Relaxed structures: amorphous Ge29Si19Te52

A learned potential made each cell by melting and quenching, and DFT then relaxed it at 0 K.

A cell of the glass, with its volume free (Ge29Si19Te52), relaxed in r2SCAN+rVV10:
100
Lattice="14.6292 0 0 0 14.6292 0 0 0 14.6292" pbc="T T T"
Te 7.246 3.726 0.045
Ge 10.767 1.389 0.25
Te 11.595 3.938 0.245
Te 3.858 5.95 0.204
Ge 12.385 10.183 0.531
Ge 3.803 11.982 1.041
Te 0.08 8.058 1.079
Ge 8.535 1.754 1.283
Te 3.743 1.969 1.449
Te 7.085 14.232 1.626
Ge 5.145 4.379 1.98
Te 0.595 4.405 2.076
Te 7.806 10.009 2.132
Ge 1.473 12.082 2.067
Te 12.09 14.602 2.091
Ge 2.254 6.661 2.262
Ge 12.595 3.933 2.915
Ge 5.683 11.566 2.885
Te 7.453 6.138 3.062
Te 11.408 6.389 3.078
Ge 1.802 2.305 3.218
Te 4.109 9.159 3.224
Ge 0.656 9.867 3.24
Ge 1.1 14.37 3.197
Te 9.524 2.88 3.497
Te 12.534 10.407 3.493
Ge 6.851 8.553 4.148
Si 10.927 0.862 4.183
Te 3.62 14.222 4.278
Te 6.128 2.353 4.594
Si 12.441 8.089 4.59
Te 3.819 5.357 4.693
Si 6.337 4.938 4.993
Ge 3.488 2.725 5.121
Te 9.488 13.634 5.108
Te 13.992 13.669 5.077
Te 0.106 7.195 5.324
Si 12.725 1.14 5.744
Te 13.951 3.36 5.702
Si 3.813 9.65 5.684
Te 1.686 11.028 5.942
Te 5.693 11.31 6.322
Si 3.578 12.711 6.271
Te 9.249 9.91 6.419
Si 11.338 8.529 6.646
Ge 6.223 0.551 6.722
Te 7.431 5.628 7.104
Si 8.622 0.232 7.189
Te 3.989 7.737 7.35
Ge 2.979 2.301 7.554
Te 9.923 2.334 7.746
Si 14.476 7.904 7.748
Ge 1.289 0.392 7.777
Te 11 6.321 7.829
Te 13.001 9.92 7.921
Si 12.076 1.001 7.989
Si 14.266 4.004 8.191
Te 2.068 4.564 8.503
Te 5.398 2.161 8.708
Ge 1.952 8.696 8.664
Te 3.388 13.53 8.666
Ge 5.437 5.012 8.783
Si 13.347 6.088 8.762
Ge 6.099 9.497 8.796
Ge 8.334 10.94 8.812
Ge 9.258 13.348 9.027
Te 11.869 13.332 8.988
Si 13.48 2.173 9.46
Ge 2.577 11 9.478
Te 0.726 0.81 10.368
Te 9.651 9.193 10.455
Te 4.738 10.573 10.797
Te 0.426 11.513 10.814
Ge 7.064 8.171 10.862
Te 6.816 5.595 11.026
Te 2.078 7.569 11.017
Si 12.96 6.125 11.086
Te 8.019 2.229 11.167
Te 10.773 4.764 11.23
Si 8.899 14.499 11.167
Ge 12.208 2.612 11.44
Ge 12.524 8.497 11.497
Si 0.246 9.161 11.833
Te 3.991 2.748 12.039
Te 7.28 12.916 12.165
Te 11.291 0.244 12.405
Te 0.278 5.032 12.448
Si 6.201 2.122 12.954
Si 9.479 9.586 13.038
Si 13.538 3.119 13.352
Te 7.184 8.667 13.517
Te 3.612 13.676 13.643
Te 11.222 7.891 13.821
Ge 6.055 14.494 13.852
Ge 1.073 9.78 13.993
Te 10.32 11.703 14.075
Te 0.296 1.265 14.158
Ge 2.358 3.354 14.195
Te 3.63 9.739 14.311
Te 0.054 12.169 14.475

A cell of the glass, with its volume free (Ge29Si19Te52), relaxed in r2SCAN+rVV10:
100
Lattice="14.6661 0 0 0 14.6661 0 0 0 14.6661" pbc="T T T"
Te 4.625 0.831 0.1
Ge 12.658 13.644 0.068
Si 2.856 9.708 0.308
Te 7.308 4.224 0.644
Te 14.019 7.388 0.628
Ge 0.896 10.934 0.855
Te 11.495 11.007 0.904
Te 10.016 7.533 1.006
Te 2.234 4.185 1.09
Te 10.256 0.192 1.367
Ge 11.991 5.8 1.359
Ge 5.363 6.788 1.607
Ge 13.662 9.703 1.937
Te 1.977 12.968 2.1
Ge 4.745 2.637 2.513
Te 3.71 8.842 2.535
Te 7.685 11.453 2.485
Ge 10.056 12.481 2.659
Te 13.533 2.729 2.777
Si 8.011 4.73 3.052
Si 11.202 1.713 3.218
Te 6.758 0.735 3.293
Te 8.468 7.177 3.345
Si 12.783 5.024 3.548
Te 13.629 13.528 3.548
Ge 2.673 6.362 3.602
Te 2.895 1.278 3.967
Ge 9.506 3.148 4.148
Ge 0.083 6.387 4.192
Ge 13.881 8.761 4.263
Te 6.062 4.442 4.664
Si 11.83 0.121 4.821
Te 4.563 12.083 4.783
Si 4.861 14.635 4.845
Si 7.033 11.633 4.916
Te 11.415 8.88 5.123
Ge 10.405 12.893 5.069
Te 11.119 4.741 5.449
Ge 7.471 2.184 5.544
Si 13.777 12.065 5.63
Te 0.841 10.258 5.675
Te 3.444 7.431 5.956
Te 7.481 9.437 6.045
Si 11.677 11.167 6.089
Te 8.173 13.532 6.195
Te 14.442 5.602 6.702
Te 12.856 1.161 6.866
Te 5.409 0.572 7.206
Si 14.174 13.706 7.239
Te 2.022 14.049 7.162
Te 3.326 3.549 7.353
Si 2.194 5.808 7.376
Ge 5.079 12.21 8.335
Te 10.076 7.428 8.419
Ge 7.033 10.49 8.401
Ge 11.348 11.124 8.467
Te 9.249 1.153 8.892
Te 7.309 4.489 9.32
Ge 1.754 12.602 9.344
Te 13.57 12.535 9.437
Te 3.199 10.514 9.512
Te 2.642 6.889 9.636
Te 14.105 8.218 9.644
Si 11.72 9.032 9.558
Ge 9.099 11.414 9.552
Ge 2.574 2.903 9.727
Te 12.159 4.313 9.934
Te 6.296 8.419 9.915
Te 0.303 1.531 9.984
Si 8.21 6.777 10.019
Ge 8.405 13.661 10.115
Te 4.167 1.037 10.66
Si 8.66 2.803 10.717
Te 5.971 12.917 10.814
Si 1.949 14.453 10.924
Si 2.449 4.879 11.091
Ge 13.162 6.379 11.253
Ge 10.339 4.175 11.82
Ge 8.642 10.264 11.841
Ge 9.421 6.425 12.025
Te 11.399 9.847 11.951
Ge 13.504 2.549 12.251
Ge 9.162 14.244 12.331
Te 11.737 14.535 12.296
Te 7.523 1.64 12.618
Te 4.558 4.753 12.574
Te 0.38 4.987 12.632
Ge 11.499 7.387 12.982
Te 14.615 11.808 13.18
Si 1.404 13.899 13.157
Te 2.426 7.903 13.31
Ge 2.714 2.536 13.638
Te 8.514 12.232 13.756
Te 4.48 11.359 13.92
Ge 8.132 6.402 14.108
Te 11.53 3.697 14.269
Te 0.245 1.139 14.357
Te 6.498 8.348 14.358
Si 3.635 6.035 14.633
Si 3.189 13.431 14.616

A cell of the glass, with its volume free (Ge29Si19Te52), relaxed in r2SCAN+rVV10:
100
Lattice="14.6097 0 0 0 14.6097 0 0 0 14.6097" pbc="T T T"
Te 5.049 3.223 0.13
Ge 2.74 10.227 0.055
Te 9.836 11.171 0.889
Te 13.639 0.41 1.046
Te 11.122 6.864 0.965
Te 6.528 6.931 1.15
Te 2.363 13.312 1.148
Te 14.15 10.256 1.206
Ge 12.578 2.787 1.409
Ge 5.185 14.428 1.491
Ge 1.487 1.15 1.576
Te 8.494 3.841 1.581
Te 3.162 6.143 1.755
Si 8.806 6.38 2.008
Te 14.408 4.49 2.123
Te 9.722 0.149 2.214
Ge 11.928 10.888 2.495
Ge 10.47 2.545 2.72
Te 3.392 10.143 2.764
Te 6.312 12.364 2.78
Ge 1.321 11.943 3.223
Te 5.366 1.668 3.529
Si 2.599 7.835 3.542
Si 1.524 1.652 3.991
Te 11.162 8.849 4.026
Te 7.055 9.014 4.096
Te 0.22 7.826 4.346
Te 12.374 12.864 4.28
Ge 8.867 6.978 4.503
Si 13.815 4.194 4.567
Ge 8.957 10.932 4.742
Te 13.7 1.669 4.778
Te 2.888 3.648 4.816
Ge 10.097 3.346 5.03
Si 5.699 12.799 5.192
Te 2.164 14.106 5.235
Te 7.645 4.373 5.251
Te 11.699 5.364 5.307
Si 4.643 0.234 5.439
Te 3.933 7.055 5.596
Te 7.949 13.444 6.12
Ge 0.908 4.737 6.16
Te 4.216 11.175 6.335
Si 11.577 9.573 6.434
Si 12.867 11.557 6.38
Ge 5.776 8.939 6.535
Te 10.57 1.375 6.625
Ge 1.298 7.244 6.786
Te 0.631 11.053 7.06
Te 9.329 10.105 7.34
Si 4.688 1.015 7.724
Ge 0.431 2.85 7.74
Te 12.783 7.762 7.741
Si 7.593 4.561 7.836
Te 11.973 13.122 8.284
Ge 13.767 0.792 8.618
Ge 2.508 1.701 8.644
Ge 6.356 2.606 8.635
Te 6.473 6.635 8.598
Te 9.846 4.777 8.926
Ge 7.77 13.134 8.88
Si 10.307 2.313 8.974
Ge 14.196 9.618 8.967
Te 5.121 13.675 9.28
Te 1.275 14.098 9.312
Te 13.7 4.208 9.568
Ge 8.505 8.193 9.834
Te 8.205 1.163 9.964
Te 6.44 10.006 9.962
Ge 12.647 11.307 10.17
Ge 12.358 2.05 10.291
Te 2.519 6.7 10.303
Te 5.034 3.9 10.533
Si 1.113 8.773 10.69
Si 3.066 2.324 10.889
Te 10.213 10.864 11.128
Te 2.667 10.67 11.293
Te 12.053 7.122 11.451
Si 4.833 9.386 11.835
Te 14.065 12.407 12.105
Te 1.417 3.505 12.404
Ge 4.25 7.083 12.401
Si 14.071 8.409 12.351
Te 3.679 0.319 12.452
Ge 12.981 1.272 12.632
Te 8.14 7.765 12.552
Ge 6.104 1.648 12.672
Te 10.807 14.319 12.683
Ge 6.335 5.578 13.302
Si 10.517 7.851 13.332
Si 13.295 10.385 13.429
Si 10.96 10.147 13.453
Ge 9.102 3.159 13.619
Te 11.828 3.593 13.613
Te 7.214 14.035 13.881
Te 0.331 6.792 14.008
Te 5.347 10.605 13.976
Ge 2.734 2.137 14.211
Si 9.288 0.795 14.347
Ge 2.745 7.726 14.298

A cell of the glass, with its volume free (Ge29Si19Te52), relaxed in r2SCAN+rVV10:
100
Lattice="14.5777 0 0 0 14.5777 0 0 0 14.5777" pbc="T T T"
Te 9.215 2.42 0.057
Si 6.955 13.112 0.07
Te 2.467 6.688 0.647
Si 0.342 0.977 0.721
Te 1.563 3.184 0.76
Ge 11.203 9.928 0.883
Te 9.751 7.359 1.014
Ge 1.282 9.007 1.106
Te 13.352 8.165 1.178
Te 5.451 4.302 1.331
Te 13.05 12.095 1.578
Ge 3.873 14.533 1.628
Te 12.693 1.604 1.697
Ge 3.771 2.398 1.88
Te 6.124 9.518 1.85
Ge 10.976 13.787 1.934
Te 1.448 13.743 2.078
Si 6.913 11.991 2.219
Te 7.36 1.424 3.018
Ge 3.29 6.496 3.147
Te 11.821 5.517 3.23
Ge 9.182 12.252 3.21
Te 2.036 10.272 3.299
Ge 4.19 8.806 3.503
Te 4.911 13.004 3.586
Te 7.93 5.698 3.671
Te 10.379 9.805 3.672
Ge 5.044 4.815 3.929
Ge 13.05 7.901 3.868
Ge 12.905 10.853 4.082
Te 3.211 2.667 4.43
Si 8.013 3.295 4.615
Te 0.972 6.676 4.62
Ge 13.741 4.623 4.728
Te 14.301 2.052 4.963
Te 10.442 2.741 5.065
Ge 6.622 14.497 5.075
Te 12.397 13.357 5.177
Ge 8.741 13.147 5.527
Si 5.005 1.573 5.893
Ge 4.776 8.991 5.906
Si 7.905 6.604 6.069
Te 7.343 9.041 6.294
Te 1.645 14.014 6.385
Ge 10.299 0.309 6.481
Si 6.605 3.166 6.544
Te 3.618 11.068 6.761
Te 4.039 6.471 6.991
Te 10.173 6.61 7.033
Te 13.116 9.86 7.28
Si 0.062 2.595 7.403
Te 13.372 4.813 7.407
Si 6.362 5.397 7.411
Ge 9.294 11.417 7.372
Si 3.427 0.906 7.486
Si 12.796 12.327 7.469
Ge 10.628 3.953 7.628
Te 8.049 1.686 7.984
Ge 1.238 9.837 8.142
Te 2.42 3.108 8.222
Si 0.087 13.4 8.37
Te 7.129 11.751 8.93
Te 10.969 12.949 9.071
Ge 14.059 1.033 9.182
Te 4.624 14.238 9.329
Si 3.47 7.085 9.528
Si 6.637 5.671 9.774
Te 1.01 7.376 9.83
Te 12.113 6.373 10.123
Te 4.793 9.187 10.126
Te 0.988 11.836 10.074
Te 11.721 1.641 10.216
Ge 6.423 1.895 10.286
Te 9.018 8.888 10.361
Te 8.445 4.186 10.683
Te 4.345 5 10.71
Si 6.803 7.756 10.863
Ge 0.871 1.466 11.206
Ge 8.675 11.825 11.157
Te 8.237 0.144 11.293
Ge 12.615 4.055 11.286
Ge 3.188 0.446 11.396
Te 0.662 4.029 11.597
Si 10.661 7.539 11.849
Te 12.244 9.468 12.362
Ge 3.619 7.667 12.586
Ge 14.334 7.729 12.618
Te 3.571 12.703 12.558
Te 4.799 1.846 13.01
Te 14.365 14.468 13.04
Te 1.549 9.81 13.2
Te 7.101 11.042 13.246
Ge 7.87 4.63 13.34
Te 6.298 7.433 13.299
Si 9.942 6.009 13.518
Ge 11.797 1.518 13.662
Si 8.517 0.123 13.804
Te 12.143 4.718 13.794
Te 10.699 13.427 13.801
Si 4.928 14.113 14.105

A cell of the glass, with its volume free (Ge29Si19Te52), relaxed in r2SCAN+rVV10:
100
Lattice="14.6959 0 0 0 14.6959 0 0 0 14.6959" pbc="T T T"
Te 12.661 2.615 0.096
Te 1.564 0.679 0.446
Si 4.405 7.418 0.51
Ge 6.115 9.146 0.601
Te 1.389 10.236 0.812
Si 12.937 6.247 1.006
Te 12.658 12.964 0.98
Te 12.034 8.585 1.102
Te 9.6 0.829 1.43
Te 8.168 7.728 1.444
Si 7.567 14 1.374
Ge 11.35 4.471 1.549
Ge 1.222 4.122 1.598
Si 14.557 2.106 1.67
Te 8.428 11.702 1.759
Ge 0.134 12.111 2.19
Te 3.505 3.129 2.412
Te 0.274 6.34 2.548
Ge 1.977 13.733 2.467
Ge 6.118 10.674 2.642
Ge 4.309 12.576 2.775
Te 5.742 0.13 2.915
Te 7.235 4.076 2.896
Te 4.031 7.43 3.007
Ge 4.879 5.03 3.545
Ge 12.264 3.683 3.912
Ge 13.934 1.671 4.028
Te 12.057 14.458 4.144
Te 14.457 10.848 4.445
Te 1.377 0.077 4.771
Si 8.691 4.834 4.813
Te 10.289 6.852 4.764
Te 10.072 2.753 5.152
Te 7.188 9.351 5.225
Te 3.724 11.813 5.37
Te 10.831 10.949 5.503
Si 12.838 12.474 5.51
Si 12.282 5.476 5.608
Te 7.464 13.459 5.813
Ge 4.767 5.053 6.014
Te 1.082 3.681 6.062
Si 6.05 11.376 6.225
Te 13.851 7.411 6.296
Te 3.991 0.718 6.397
Te 3.363 7.251 6.526
Te 7.249 5.271 6.865
Si 1.22 6.071 6.997
Ge 3.503 3.188 7.087
Ge 9.406 12.403 7.129
Ge 8.149 8.39 7.676
Te 11.948 4.283 7.879
Ge 13.028 13.086 7.86
Te 0.112 0.299 7.988
Te 10.752 14.304 8.237
Te 6.053 1.198 8.431
Ge 14.486 3.315 8.584
Si 5.968 11.003 8.567
Te 5.73 8.507 8.946
Te 1.036 10.428 9.045
Te 8.488 10.896 9.087
Te 11.771 9.502 9.216
Ge 2.338 12.844 9.19
Ge 13.094 6.486 9.252
Si 4.283 2.87 9.358
Te 1.078 5.722 9.494
Si 13.449 11.36 9.523
Te 6.005 4.532 10.096
Ge 4.675 12.263 10.14
Te 9.576 2.582 10.18
Te 9.037 6.816 10.381
Ge 0.165 1.207 10.563
Ge 5.454 14.575 10.82
Te 2.932 1.771 11.091
Te 12.714 4.629 11.479
Te 3.261 7.81 11.645
Si 13.44 12.533 11.609
Ge 10.047 4.681 11.722
Te 1.125 13.471 11.654
Ge 5.315 6.319 11.84
Ge 11.476 8.516 11.75
Te 8.042 13.502 11.875
Te 12.334 0.153 11.988
Ge 9.723 0.901 12.159
Ge 4.294 10.879 12.208
Si 7.414 7.404 12.257
Te 14.304 8.393 12.279
Te 6.926 9.864 12.825
Te 10.583 10.857 12.842
Ge 13.879 5.993 13.435
Si 12.854 11.527 13.621
Te 6.427 2.013 13.685
Te 1.564 4.817 13.666
Te 4.454 13.065 13.936
Si 6.662 14.201 13.929
Si 8.888 2.173 14.116
Ge 2.239 7.528 14.1
Ge 9.652 4.488 14.221
Si 7.893 6.153 14.239
Te 5.404 5.235 14.341
Si 13.892 9.651 14.444

A cell of the glass, with its volume free (Ge29Si19Te52), relaxed in r2SCAN+rVV10:
100
Lattice="14.6862 0 0 0 14.6862 0 0 0 14.6862" pbc="T T T"
Te 10.93 1.174 0.121
Si 4.115 5.728 0.445
Te 0.692 2.251 0.63
Te 3.872 10.125 0.693
Si 0.288 4.738 0.819
Te 8.017 9.185 1.353
Te 7.863 5.189 1.451
Te 7.326 13.918 1.538
Te 0.032 8.687 1.647
Ge 5.783 2.063 1.664
Ge 4.25 7.773 1.768
Si 4.278 4.004 2.012
Si 2.489 2.523 2.397
Te 11.627 11.597 2.46
Si 10.703 1.382 2.594
Te 0.982 12.515 2.719
Te 3.889 0.53 2.88
Ge 2.049 7.489 2.93
Ge 8.848 11.214 2.875
Te 10.679 3.847 3.005
Si 6.28 8.372 3.012
Ge 3.193 11.077 3.086
Ge 0.527 5.493 3.17
Ge 8.646 0.466 3.425
Te 11.378 7.262 3.391
Si 6.872 6.201 3.543
Ge 14.083 10.51 3.792
Te 12.832 0.594 3.93
Te 5.351 12.074 4.214
Te 4.663 5.127 4.281
Te 1.41 3.382 4.502
Si 11.571 13.084 4.508
Si 13.227 5.886 4.592
Te 7.195 2.247 4.672
Te 2.421 9.227 4.866
Si 9.221 3.72 5.116
Ge 5.947 9.553 5.152
Ge 12.754 3.492 5.261
Te 8.798 9.922 5.327
Te 9.217 13.536 5.339
Si 8.348 5.892 5.365
Si 9.972 7.618 5.469
Te 2.09 13.698 5.989
Ge 14.284 14.39 6.188
Te 12.891 12.134 6.424
Te 13.92 7.374 6.47
Si 10.831 3.235 6.74
Ge 4.859 7.521 6.806
Te 6.747 5.449 7.34
Te 14.595 3.541 7.509
Ge 11.365 7.315 7.476
Te 4.464 2.195 7.59
Te 2.61 5.975 7.587
Te 10.273 1.162 8.088
Ge 3.084 0.033 8.168
Ge 14.15 1.065 8.227
Ge 10.92 5.04 8.257
Te 1.208 9.932 8.254
Te 8.85 8.609 8.564
Ge 3.314 3.929 9.144
Te 4.983 8.902 9.186
Te 8.381 12.104 9.244
Te 4.365 12.773 9.211
Ge 13.059 4.611 9.396
Si 1.299 0.624 9.637
Si 12.271 1.177 9.642
Ge 8.014 6.338 9.563
Ge 2.323 7.888 9.673
Ge 12.166 7.905 9.82
Te 12.22 10.499 9.904
Ge 9.669 4.662 10.389
Te 14.374 6.579 10.53
Ge 0.316 10.899 10.482
Si 5.965 7.035 10.593
Te 7.006 0.848 10.667
Ge 9.438 10.114 10.78
Te 1.738 2.762 10.927
Ge 0.434 13.426 10.961
Te 4.66 4.941 11.136
Te 12.51 13.849 11.156
Si 7.541 13.134 11.348
Te 12.561 2.983 11.365
Ge 4.217 14.147 11.549
Te 10.558 6.895 11.678
Te 1.446 9.501 12.335
Te 5.665 12.217 12.737
Te 6.492 8.077 12.835
Te 8.049 4.07 12.854
Te 9.492 13.029 12.936
Si 7.103 1.717 13.038
Te 1.672 13.592 13.226
Te 13.12 11.68 13.739
Te 1.951 5.816 13.825
Ge 13.885 7.684 13.837
Te 4.755 1.815 13.855
Ge 6.296 5.726 14.085
Te 11.744 9.337 14.115
Si 8.613 0.264 14.281
Te 12.717 5.276 14.589
Ge 0.983 11.147 14.573
